Relaxed structures: I4/mmm In(101) on I4/mcm Ta5Si3(101)

12 cells of In(101) on 2 of Ta5Si3(101), with [11-1] along [010]; the film is strained by −0.3% and −2.8% in the plane and +2.7% along its normal. The learned potential PET-MAD placed the film on the substrate, for up to three pairs of terminations. DFT then relaxed up to 6 Å on each side of the interface, with the rest of the substrate held and the rest of the film rigid, and the same atoms of each slab alone.

The interface (In60Si36Ta60), relaxed in r2SCAN+rVV10:
156
Lattice="-6.6064 7.4201 0 -8.334 -7.4201 0 0 0 38.4" pbc="T T F"
Si -11.831 0.615 6.539
Si -4.361 0.615 6.539
Ta -7.803 -6.829 6.651
Si -11.114 -3.287 6.694
Ta -6.939 0.591 6.651
Si -10.25 4.133 6.694
Ta -9.776 -1.012 6.783
Ta -2.306 -1.012 6.783
Si -7.393 -2.093 7.049
Si -6.529 5.327 7.049
Ta -6.075 -4.385 7.056
Ta -5.211 3.035 7.056
Ta -9.63 1.692 7.532
Ta -2.16 1.692 7.532
Ta -12.476 -1.502 8.081
Ta -5.005 -1.502 8.081
Si -8.184 -5.128 8.631
Si -7.32 2.292 8.631
Ta -9.519 -2.871 8.859
Ta -7.732 -0.253 8.929
Ta -8.655 4.549 8.859
Ta -6.868 7.168 8.929
Si -11.032 3.458 8.985
Si -3.562 3.458 8.985
Ta -12.426 1.206 9.179
Ta -4.955 1.206 9.179
Si -10.378 -0.43 9.379
Si -2.908 -0.43 9.379
Ta -6.818 -3.168 9.737
Ta -5.954 4.252 9.737
Ta -9.534 1.86 10.451
Ta -2.063 1.86 10.451
Si -13.464 -0.889 10.828
Si -5.994 -0.889 10.828
Ta -11.395 -2.489 11.096
Ta -3.925 -2.489 11.096
Si -5.306 -4.72 11.241
Ta -8.597 -1.02 11.221
Si -4.443 2.7 11.241
Ta -7.734 6.4 11.221
Ta -7.692 -5.849 11.358
Ta -6.828 1.571 11.358
Si -9.046 -3.603 11.605
Si -8.182 3.818 11.605
Ta -11.392 0.234 12.014
Ta -3.922 0.234 12.014
Ta -6.699 -3.039 12.693
Ta -5.835 4.381 12.693
Si -9.046 0.797 13.101
Si -1.576 0.797 13.101
Ta -10.4 3.043 13.348
Ta -2.93 3.043 13.348
Si -6.175 -5.497 13.484
Ta -9.478 -1.787 13.484
Ta -2.007 -1.787 13.484
Si -5.311 1.923 13.484
Ta -14.17 -0.313 13.62
Ta -6.699 -0.313 13.62
Si -12.086 -1.919 13.887
Si -4.611 -1.915 13.881
Ta -8.556 -4.679 14.274
Ta -7.691 2.741 14.257
Ta -11.266 0.37 14.949
Ta -3.783 0.384 14.938
Si -7.751 -2.428 15.399
Si -6.88 4.996 15.381
Ta -5.619 -4.015 15.567
Ta -4.743 3.416 15.578
Si -7.061 -6.227 15.738
Si -6.178 1.194 15.721
Ta -10.358 -2.586 15.81
Ta -1.077 0.044 15.844
Ta -8.533 0.052 15.85
Ta -9.493 4.84 15.809
Si -9.913 2.288 16.168
Si -2.447 2.275 16.224
Ta -5.649 -1.251 16.445
Ta -13.139 -1.245 16.483
Ta -8.429 -4.527 17.227
Ta -7.547 2.908 17.17
Si -10.773 -0.721 17.506
Si -3.288 -0.69 17.489
Ta -12.143 1.557 17.802
Ta -4.65 1.569 17.794
Si -7.011 0.53 18.045
Si -7.945 -6.937 18.051
Si -6.296 -3.331 18.13
Ta -8.362 -1.698 18.131
Si -5.461 4.116 18.139
Ta -7.552 5.693 18.127
Ta -11.236 -3.356 18.21
Ta -10.332 4.02 18.221
Ta -9.434 1.158 18.649
Ta -2.005 1.153 18.801
Ta -5.422 -1.104 19.191
Ta -12.873 -1.035 19.29
In -9.183 -3.873 20.132
In -7.96 3.208 20.107
In -2.93 -1.571 20.504
In -10.237 -1.152 20.46
In -7.088 -5.929 20.597
In -10.975 2.572 20.726
In -4.134 3.754 20.817
In -7.628 0.175 20.889
In -4.554 0.965 20.971
In -6.686 -2.82 21.142
In -6.704 5.744 21.059
In -1.515 1.136 21.813
In -12.407 -0.759 22.536
In -7.787 3.213 23.206
In -9.86 -3.524 23.434
In -3.609 -2.153 23.499
In -9.401 -0.524 23.65
In -6.444 0.512 23.729
In -10.899 2.197 23.669
In -4.712 3.817 23.818
In -7.468 -5.855 23.868
In -7.149 6.165 23.95
In -6.736 -2.749 24.035
In -3.443 0.912 23.966
In -8.362 -4.195 26.557
In -5.177 -3.577 26.557
In -10.564 -1.722 26.557
In -7.379 -1.104 26.557
In -4.195 -0.485 26.557
In -1.01 0.133 26.557
In -12.766 0.752 26.557
In -9.581 1.37 26.557
In -6.397 1.988 26.557
In -3.212 2.607 26.557
In -8.599 4.462 26.557
In -5.414 5.08 26.557
In -9.763 -5.429 29.256
In -6.578 -4.811 29.256
In -11.965 -2.956 29.256
In -8.78 -2.337 29.256
In -5.596 -1.719 29.256
In -2.411 -1.101 29.256
In -14.167 -0.482 29.256
In -10.983 0.136 29.256
In -7.798 0.754 29.256
In -4.614 1.373 29.256
In -10 3.228 29.256
In -6.816 3.846 29.256
In -7.983 -6.04 32
In -10.185 -3.567 32
In -7.001 -2.949 32
In -3.816 -2.33 32
In -12.387 -1.094 32
In -9.203 -0.475 32
In -6.018 0.143 32
In -2.834 0.761 32
In -11.405 1.998 32
In -8.22 2.616 32
In -5.036 3.235 32
In -7.238 5.708 32

The strained slab of I4/mmm In(101) alone (In60), relaxed in r2SCAN+rVV10:
60
Lattice="-6.6064 7.4201 0 -8.334 -7.4201 0 0 0 24" pbc="T T F"
In -9.634 -5.227 6.527
In -6.449 -4.609 6.527
In -11.836 -2.754 6.527
In -8.652 -2.136 6.527
In -5.467 -1.517 6.527
In -2.282 -0.899 6.527
In -14.038 -0.281 6.527
In -10.854 0.338 6.527
In -7.669 0.956 6.527
In -4.484 1.574 6.527
In -9.871 3.43 6.527
In -6.687 4.048 6.527
In -7.809 -5.797 9.306
In -10.011 -3.323 9.306
In -6.827 -2.705 9.306
In -3.642 -2.087 9.306
In -12.213 -0.85 9.306
In -9.029 -0.232 9.306
In -5.844 0.387 9.306
In -2.66 1.005 9.306
In -11.231 2.242 9.306
In -8.046 2.86 9.306
In -4.862 3.478 9.306
In -7.064 5.952 9.306
In -8.277 -3.975 11.993
In -5.093 -3.357 11.993
In -10.479 -1.502 11.993
In -7.295 -0.883 11.993
In -4.11 -0.265 11.993
In -0.926 0.353 11.993
In -12.682 0.972 11.993
In -9.497 1.59 11.993
In -6.312 2.209 11.993
In -3.128 2.827 11.993
In -8.514 4.682 11.993
In -5.33 5.3 11.993
In -9.679 -5.209 14.693
In -6.494 -4.59 14.693
In -11.881 -2.735 14.693
In -8.696 -2.117 14.693
In -5.512 -1.499 14.693
In -2.327 -0.88 14.693
In -14.083 -0.262 14.693
In -10.898 0.356 14.693
In -7.714 0.975 14.693
In -4.529 1.593 14.693
In -9.916 3.448 14.693
In -6.731 4.066 14.693
In -7.899 -5.82 17.437
In -10.101 -3.347 17.437
In -6.916 -2.728 17.437
In -3.732 -2.11 17.437
In -12.303 -0.873 17.437
In -9.118 -0.255 17.437
In -5.934 0.363 17.437
In -2.749 0.982 17.437
In -11.321 2.218 17.437
In -8.136 2.837 17.437
In -4.951 3.455 17.437
In -7.154 5.928 17.437

The interface (In60Si36Ta60), relaxed in r2SCAN+rVV10:
156
Lattice="-6.6064 7.4201 0 -8.334 -7.4201 0 0 0 38.4" pbc="T T F"
Ta -8.745 -3.987 6.584
Ta -7.881 3.433 6.584
Si -11.171 -3.259 6.844
Si -3.7 -3.259 6.844
Si -11.826 0.545 6.809
Si -4.356 0.545 6.809
Ta -7.811 -6.697 6.867
Ta -6.947 0.723 6.867
Si -7.214 -2.003 7.14
Ta -9.685 -1.087 7.055
Ta -2.214 -1.087 7.055
Si -6.35 5.417 7.14
Ta -6.053 -4.403 7.335
Ta -5.189 3.018 7.335
Ta -9.709 1.71 7.827
Ta -2.239 1.71 7.827
Ta -12.427 -1.539 8.385
Ta -4.957 -1.539 8.385
Si -8.2 -5.155 8.934
Si -7.336 2.266 8.934
Ta -9.553 -2.902 9.117
Ta -8.69 4.518 9.117
Ta -7.738 -0.287 9.162
Ta -6.874 7.133 9.162
Si -11.041 3.437 9.285
Si -3.571 3.437 9.285
Ta -12.441 1.174 9.46
Ta -4.97 1.174 9.46
Si -10.361 -0.424 9.664
Si -2.891 -0.424 9.664
Ta -6.822 -3.177 10.028
Ta -5.958 4.243 10.028
Ta -9.532 1.86 10.754
Ta -2.062 1.86 10.754
Si -13.473 -0.894 11.096
Si -6.003 -0.894 11.096
Ta -11.392 -2.493 11.37
Ta -3.922 -2.493 11.37
Si -5.311 -4.728 11.506
Ta -8.614 -1.018 11.506
Ta -1.144 -1.018 11.506
Si -4.447 2.692 11.506
Ta -7.692 -5.849 11.642
Ta -6.828 1.571 11.642
Si -9.046 -3.603 11.889
Si -8.182 3.818 11.889
Ta -11.392 0.234 12.297
Ta -3.922 0.234 12.297
Ta -6.699 -3.039 12.977
Ta -5.835 4.381 12.977
Si -9.046 0.797 13.385
Si -1.576 0.797 13.385
Ta -10.4 3.043 13.632
Ta -2.93 3.043 13.632
Si -6.186 -5.499 13.755
Ta -9.484 -1.802 13.797
Si -5.324 1.924 13.754
Ta -8.62 5.619 13.798
Ta -14.154 -0.321 13.895
Ta -6.684 -0.319 13.893
Si -12.085 -1.923 14.181
Si -4.616 -1.923 14.18
Ta -8.554 -4.678 14.553
Ta -7.694 2.744 14.555
Ta -11.264 0.377 15.206
Ta -3.795 0.381 15.195
Si -7.723 -2.414 15.66
Si -6.863 5.005 15.668
Ta -5.611 -4.017 15.844
Ta -4.748 3.406 15.848
Si -7.049 -6.233 16.014
Si -6.191 1.189 16.012
Ta -10.358 -2.583 16.125
Ta -8.547 0.049 16.133
Ta -1.076 0.051 16.122
Ta -9.497 4.836 16.126
Si -9.91 2.282 16.463
Si -2.445 2.283 16.471
Ta -5.631 -1.252 16.806
Ta -13.097 -1.249 16.808
Ta -8.42 -4.56 17.509
Ta -7.559 2.86 17.522
Si -10.737 -0.611 17.7
Si -3.263 -0.593 17.662
Ta -12.109 1.591 18.095
Ta -4.65 1.606 18.09
Si -6.343 -3.297 18.306
Si -14.422 0.397 18.307
Si -6.953 0.385 18.306
Si -5.486 4.138 18.316
Ta -8.476 -1.719 18.369
Ta -7.623 5.728 18.378
Ta -11.253 -3.419 18.507
Ta -10.39 3.982 18.51
Ta -9.319 1.207 18.956
Ta -1.851 1.191 18.952
In -3.541 -0.787 20.4
In -9.154 -3.687 20.497
In -10.792 -0.923 20.481
In -6.447 1.894 20.566
In -8.401 3.899 20.625
In -7.238 -5.758 20.687
In -5.841 -2.447 20.847
In -4.976 5.126 20.825
In -11.029 2.29 21.019
In -3.607 2.345 20.953
In -7.966 -0.492 21.098
In -0.715 -0.526 21.256
In -8.846 -3.645 23.487
In -4.66 0.024 23.454
In -9.064 5.055 23.498
In -10.961 -1.186 23.6
In -6.96 2.644 23.619
In -13.232 1.209 23.742
In -3.769 3.212 23.741
In -5.65 -3.121 23.791
In -10.031 1.887 23.822
In -5.857 5.642 23.829
In -7.788 -0.575 23.948
In -1.569 0.759 23.888
In -10.305 -4.946 26.497
In -7.12 -4.327 26.497
In -12.507 -2.472 26.497
In -9.322 -1.854 26.497
In -6.138 -1.235 26.497
In -2.953 -0.617 26.497
In -14.709 0.001 26.497
In -11.524 0.62 26.497
In -8.34 1.238 26.497
In -5.155 1.856 26.497
In -10.542 3.711 26.497
In -7.357 4.33 26.497
In -8.522 -5.561 29.196
In -10.724 -3.088 29.196
In -7.539 -2.469 29.196
In -4.355 -1.851 29.196
In -12.926 -0.614 29.196
In -9.741 0.004 29.196
In -6.557 0.622 29.196
In -3.372 1.241 29.196
In -11.943 2.477 29.196
In -8.759 3.096 29.196
In -5.574 3.714 29.196
In -7.776 6.187 29.196
In -8.944 -3.699 31.94
In -5.759 -3.081 31.94
In -11.146 -1.226 31.94
In -7.961 -0.607 31.94
In -4.777 0.011 31.94
In -1.592 0.629 31.94
In -13.348 1.248 31.94
In -10.164 1.866 31.94
In -6.979 2.484 31.94
In -3.794 3.103 31.94
In -9.181 4.958 31.94
In -5.997 5.576 31.94

The interface (In60Si36Ta60), relaxed in r2SCAN+rVV10:
156
Lattice="-6.6064 7.4201 0 -8.334 -7.4201 0 0 0 40.32" pbc="T T F"
Ta -12.715 -1.639 7.301
Ta -5.244 -1.639 7.301
Ta -8.675 -4.041 7.931
Ta -7.812 3.379 7.931
Si -11.774 0.624 8.081
Si -4.304 0.624 8.081
Si -11.097 -3.339 8.169
Si -10.233 4.081 8.169
Ta -7.747 -6.791 8.293
Ta -6.883 0.63 8.293
Ta -9.776 -1.066 8.436
Ta -2.305 -1.066 8.436
Ta -6.019 -4.32 8.704
Ta -5.155 3.1 8.704
Si -7.349 -2.011 8.776
Si -6.486 5.409 8.776
Ta -9.675 1.712 9.245
Ta -2.204 1.712 9.245
Ta -12.419 -1.546 9.922
Ta -4.949 -1.546 9.922
Si -8.178 -5.134 10.326
Si -7.314 2.286 10.326
Ta -9.559 -2.883 10.527
Ta -8.695 4.537 10.527
Ta -7.731 -0.252 10.634
Ta -6.867 7.168 10.634
Si -11.04 3.429 10.697
Si -3.57 3.429 10.697
Ta -12.437 1.197 10.861
Ta -4.967 1.197 10.861
Si -10.341 -0.391 11.079
Si -2.871 -0.391 11.079
Ta -6.833 -3.173 11.482
Ta -5.969 4.247 11.482
Ta -9.526 1.877 12.18
Ta -2.056 1.877 12.18
Si -13.467 -0.888 12.552
Si -5.997 -0.888 12.552
Ta -11.392 -2.493 12.799
Ta -3.922 -2.493 12.799
Si -5.311 -4.728 12.935
Ta -8.614 -1.018 12.935
Ta -1.144 -1.018 12.935
Si -4.447 2.692 12.935
Ta -7.692 -5.849 13.071
Ta -6.828 1.571 13.071
Si -9.046 -3.603 13.317
Si -8.182 3.818 13.317
Ta -11.392 0.234 13.726
Ta -3.922 0.234 13.726
Ta -6.699 -3.039 14.405
Ta -5.835 4.381 14.405
Si -9.046 0.797 14.813
Si -1.576 0.797 14.813
Ta -10.401 3.047 15.061
Ta -2.925 3.049 15.057
Ta -9.474 -1.803 15.24
Si -12.785 1.916 15.191
Si -5.314 1.912 15.18
Ta -8.614 5.62 15.23
Ta -14.16 -0.322 15.326
Ta -6.692 -0.328 15.312
Si -12.086 -1.927 15.613
Si -4.621 -1.931 15.61
Ta -8.549 -4.665 15.981
Ta -7.687 2.752 15.963
Ta -3.785 0.357 16.649
Ta -11.261 0.364 16.668
Si -7.735 -2.432 17.136
Si -6.864 4.992 17.111
Ta -5.63 -4.021 17.301
Ta -4.764 3.382 17.279
Si -7.051 -6.256 17.443
Si -6.192 1.154 17.41
Ta -9.503 4.836 17.545
Ta -10.373 -2.589 17.555
Ta -8.553 0.031 17.553
Ta -1.06 0.041 17.558
Si -9.905 2.293 17.811
Si -2.427 2.276 17.783
Ta -13.096 -1.277 18.231
Ta -5.632 -1.278 18.233
Ta -7.562 2.864 18.833
Ta -8.452 -4.578 18.874
Si -3.277 -0.623 19.141
Si -10.804 -0.685 19.236
Ta -12.175 1.607 19.525
Ta -4.707 1.589 19.501
Si -6.37 -3.289 19.748
Si -7.056 0.464 19.67
Si -5.481 4.139 19.741
Si -14.428 0.379 19.785
Ta -7.599 5.674 19.818
Ta -11.233 -3.558 19.901
Ta -8.471 -1.719 19.863
Ta -10.343 4.01 19.914
In -9.51 1.188 20.737
In -1.956 1.144 20.754
In -5.411 -0.836 21.378
In -8.642 -3.923 21.84
In -7.734 3.305 21.803
In -11.011 -1.834 22.225
In -2.75 -1.52 22.24
In -12.664 0.616 22.326
In -4.446 2.767 22.276
In -5.022 -4.104 22.353
In -6.157 5.849 22.394
In -8.091 -0.856 22.689
In -10.263 -4.934 24.266
In -8.331 1.671 24.275
In -7.139 -4.169 24.6
In -2.91 -0.322 24.901
In -12.66 -2.525 24.996
In -6.098 -1.15 24.982
In -14.551 0.27 24.962
In -11.235 0.709 25.028
In -5.324 1.855 25.016
In -7.498 4.607 24.983
In -9.536 -2.011 25.14
In -10.543 3.849 25.091
In -8.685 -5.74 27.72
In -10.888 -3.267 27.72
In -7.703 -2.648 27.72
In -4.518 -2.03 27.72
In -13.09 -0.793 27.72
In -9.905 -0.175 27.72
In -6.72 0.443 27.72
In -3.536 1.062 27.72
In -12.107 2.298 27.72
In -8.923 2.917 27.72
In -5.738 3.535 27.72
In -7.94 6.008 27.72
In -9.104 -3.882 30.42
In -5.92 -3.264 30.42
In -11.306 -1.409 30.42
In -8.122 -0.791 30.42
In -4.937 -0.172 30.42
In -1.753 0.446 30.42
In -13.509 1.064 30.42
In -10.324 1.683 30.42
In -7.139 2.301 30.42
In -3.955 2.92 30.42
In -9.342 4.775 30.42
In -6.157 5.393 30.42
In -7.324 -4.494 33.164
In -9.527 -2.02 33.164
In -6.342 -1.402 33.164
In -3.157 -0.784 33.164
In -11.729 0.453 33.164
In -8.544 1.072 33.164
In -5.36 1.69 33.164
In -2.175 2.308 33.164
In -10.746 3.545 33.164
In -7.562 4.163 33.164
In -4.377 4.782 33.164
In -6.579 7.255 33.164
